Relaxed surfaces of Fe5Ni3 (P4/mmm)

Miller indices refer to the conventional cell with roughly a = 2.5 Å, c = 14.3 Å. A slab's termination, or an adsorbate's site, needn't be the most stable one. Unless it was free, the lattice is the bulk crystal's, which may come from another functional.

A (104) slab (20 Fe and 12 Ni atoms, net moment 62.7 μB), relaxed in RPBE:
32
Lattice="2.5309 0 0 0 17.9064 0 0 0 20.4785" pbc="T T F"
Ni 1.265 0.835 7.117
Fe 0 3.055 7.073
Fe 1.265 5.334 7.147
Fe 1.265 9.786 7.112
Fe 0 16.533 7.103
Ni 0 7.563 7.159
Fe 0 12.066 7.188
Ni 1.265 14.303 7.163
Fe 0 1.55 9.146
Ni 1.265 17.232 9.143
Fe 1.265 3.868 9.228
Ni 0 6.073 9.191
Fe 1.265 8.292 9.188
Ni 1.265 12.815 9.223
Fe 0 15.026 9.194
Fe 0 10.605 9.265
Fe 0 0.147 11.214
Fe 1.265 2.461 11.29
Ni 0 4.679 11.287
Fe 1.265 6.884 11.251
Fe 0 9.203 11.333
Ni 1.265 11.427 11.335
Fe 0 13.632 11.285
Ni 1.265 15.844 11.255
Ni 0 3.189 13.319
Fe 1.265 5.418 13.331
Ni 1.265 14.356 13.316
Fe 0 16.593 13.29
Fe 1.265 0.967 13.366
Fe 0 7.697 13.405
Ni 1.265 9.918 13.361
Fe 0 12.125 13.376

A (104) slab with O added as an adsorbate (40 Fe, 24 Ni and 1 O atoms, net moment 127.2 μB), relaxed in RPBE with the first 32 atoms held:
65
Lattice="5.0617 0 0 0 17.9064 0 0 0 20.4785" pbc="T T F"
Fe 0 3.055 5.823
Fe 2.531 3.055 5.823
Ni 1.265 0.835 5.867
Ni 3.796 0.835 5.867
Fe 1.265 5.334 5.897
Fe 3.796 5.334 5.897
Ni 0 7.563 5.909
Ni 2.531 7.563 5.909
Fe 1.265 9.786 5.862
Fe 3.796 9.786 5.862
Fe 0 12.066 5.938
Fe 2.531 12.066 5.938
Ni 1.265 14.303 5.913
Ni 3.796 14.303 5.913
Fe 0 16.533 5.853
Fe 2.531 16.533 5.853
Fe 0 1.55 7.896
Fe 2.531 1.55 7.896
Ni 0 6.073 7.941
Ni 2.531 6.073 7.941
Fe 1.265 8.292 7.938
Fe 3.796 8.292 7.938
Fe 0 15.026 7.944
Fe 2.531 15.026 7.944
Ni 1.265 17.232 7.893
Ni 3.796 17.232 7.893
Fe 1.265 3.868 7.978
Fe 3.796 3.868 7.978
Fe 0 10.605 8.015
Fe 2.531 10.605 8.015
Ni 1.265 12.815 7.973
Ni 3.796 12.815 7.973
Fe 0 0.139 9.963
Fe 2.531 0.134 9.96
Fe 1.268 2.45 10.027
Fe 3.794 2.45 10.027
Fe 1.258 6.863 10.008
Fe 3.804 6.863 10.008
Fe 0 13.632 10.034
Fe 2.531 13.633 10.034
Ni 1.265 15.842 10.01
Ni 3.797 15.842 10.01
Ni 0 4.68 10.068
Ni 2.531 4.686 10.082
Fe 0 9.187 10.115
Fe 2.531 9.221 10.056
Ni 1.263 11.431 10.087
Ni 3.799 11.431 10.087
Ni 0 3.093 12.041
Fe 2.531 7.759 12.014
Fe 1.267 0.908 12.121
Fe 3.794 0.908 12.121
Ni 2.531 3.104 12.056
Ni 1.266 9.958 12.112
Ni 3.795 9.958 12.112
Fe 0 12.141 12.133
Fe 2.531 12.147 12.131
Ni 1.265 14.353 12.073
Ni 3.797 14.353 12.073
Fe 0 16.563 12.056
Fe 2.531 16.56 12.055
Fe 1.288 5.306 12.157
Fe 3.774 5.306 12.157
Fe 0 7.743 12.233
O 0 6.17 13.262

A (104) slab with O added as an adsorbate (40 Fe, 24 Ni and 1 O atoms, net moment 127 μB), relaxed in RPBE with the first 32 atoms held:
65
Lattice="5.0617 0 0 0 17.9064 0 0 0 20.4785" pbc="T T F"
Fe 0 3.055 5.823
Fe 2.531 3.055 5.823
Ni 1.265 0.835 5.867
Ni 3.796 0.835 5.867
Fe 1.265 5.334 5.897
Fe 3.796 5.334 5.897
Ni 0 7.563 5.909
Ni 2.531 7.563 5.909
Fe 1.265 9.786 5.862
Fe 3.796 9.786 5.862
Fe 0 12.066 5.938
Fe 2.531 12.066 5.938
Ni 1.265 14.303 5.913
Ni 3.796 14.303 5.913
Fe 0 16.533 5.853
Fe 2.531 16.533 5.853
Fe 0 1.55 7.896
Fe 2.531 1.55 7.896
Ni 0 6.073 7.941
Ni 2.531 6.073 7.941
Fe 1.265 8.292 7.938
Fe 3.796 8.292 7.938
Fe 0 15.026 7.944
Fe 2.531 15.026 7.944
Ni 1.265 17.232 7.893
Ni 3.796 17.232 7.893
Fe 1.265 3.868 7.978
Fe 3.796 3.868 7.978
Fe 0 10.605 8.015
Fe 2.531 10.605 8.015
Ni 1.265 12.815 7.973
Ni 3.796 12.815 7.973
Fe 2.532 0.146 9.965
Fe 5.061 0.146 9.965
Fe 1.265 2.454 10.036
Fe 3.796 2.461 10.042
Ni 0.013 4.677 10.035
Ni 2.518 4.677 10.035
Fe 3.796 6.903 10.001
Fe 0 13.632 10.035
Fe 2.531 13.632 10.035
Ni 1.265 15.847 10.009
Ni 3.796 15.847 10.01
Fe 1.265 6.874 10.052
Fe 2.534 9.195 10.099
Fe 5.059 9.195 10.099
Ni 1.265 11.424 10.081
Ni 3.796 11.427 10.089
Fe 3.796 5.372 11.974
Fe 1.265 0.947 12.123
Fe 3.796 0.946 12.127
Ni 0.003 3.155 12.062
Ni 2.528 3.155 12.062
Ni 3.796 9.931 12.108
Ni 1.265 9.96 12.104
Fe 2.533 12.146 12.125
Fe 5.06 12.146 12.125
Ni 1.265 14.36 12.071
Ni 3.796 14.362 12.07
Fe 0.001 16.582 12.053
Fe 2.53 16.582 12.053
Fe 1.265 5.372 12.192
Fe 2.556 7.72 12.254
Fe 5.036 7.72 12.254
O 1.265 6.877 13.347

A (104) slab (40 Fe and 24 Ni atoms, net moment 127.5 μB), relaxed in RPBE with the first 32 atoms held:
64
Lattice="5.0617 0 0 0 17.9064 0 0 0 20.4785" pbc="T T F"
Fe 0 3.055 5.823
Fe 2.531 3.055 5.823
Ni 1.265 0.835 5.867
Ni 3.796 0.835 5.867
Fe 1.265 5.334 5.897
Fe 3.796 5.334 5.897
Ni 0 7.563 5.909
Ni 2.531 7.563 5.909
Fe 1.265 9.786 5.862
Fe 3.796 9.786 5.862
Fe 0 12.066 5.938
Fe 2.531 12.066 5.938
Ni 1.265 14.303 5.913
Ni 3.796 14.303 5.913
Fe 0 16.533 5.853
Fe 2.531 16.533 5.853
Fe 0 1.55 7.896
Fe 2.531 1.55 7.896
Ni 0 6.073 7.941
Ni 2.531 6.073 7.941
Fe 1.265 8.292 7.938
Fe 3.796 8.292 7.938
Fe 0 15.026 7.944
Fe 2.531 15.026 7.944
Ni 1.265 17.232 7.893
Ni 3.796 17.232 7.893
Fe 1.265 3.868 7.978
Fe 3.796 3.868 7.978
Fe 0 10.605 8.015
Fe 2.531 10.605 8.015
Ni 1.265 12.815 7.973
Ni 3.796 12.815 7.973
Fe 0 0.145 9.967
Fe 2.531 0.145 9.966
Fe 1.266 2.46 10.043
Fe 3.796 2.46 10.043
Ni 0 4.682 10.042
Ni 2.531 4.682 10.044
Fe 1.264 6.881 10.005
Fe 3.797 6.881 10.005
Fe 0 13.629 10.036
Fe 2.531 13.63 10.036
Ni 1.265 15.844 10.011
Ni 3.796 15.844 10.011
Fe 0 9.199 10.088
Fe 2.531 9.201 10.082
Ni 1.265 11.426 10.091
Ni 3.796 11.426 10.091
Fe 1.266 0.958 12.123
Fe 3.796 0.958 12.123
Ni 0 3.179 12.072
Ni 2.531 3.18 12.073
Fe 1.263 5.404 12.094
Fe 3.799 5.404 12.094
Ni 1.267 9.914 12.117
Ni 3.794 9.914 12.117
Fe 0 12.12 12.134
Fe 2.531 12.126 12.132
Ni 1.265 14.35 12.071
Ni 3.797 14.35 12.071
Fe 0 16.581 12.052
Fe 2.531 16.579 12.051
Fe 0 7.693 12.178
Fe 2.531 7.692 12.152
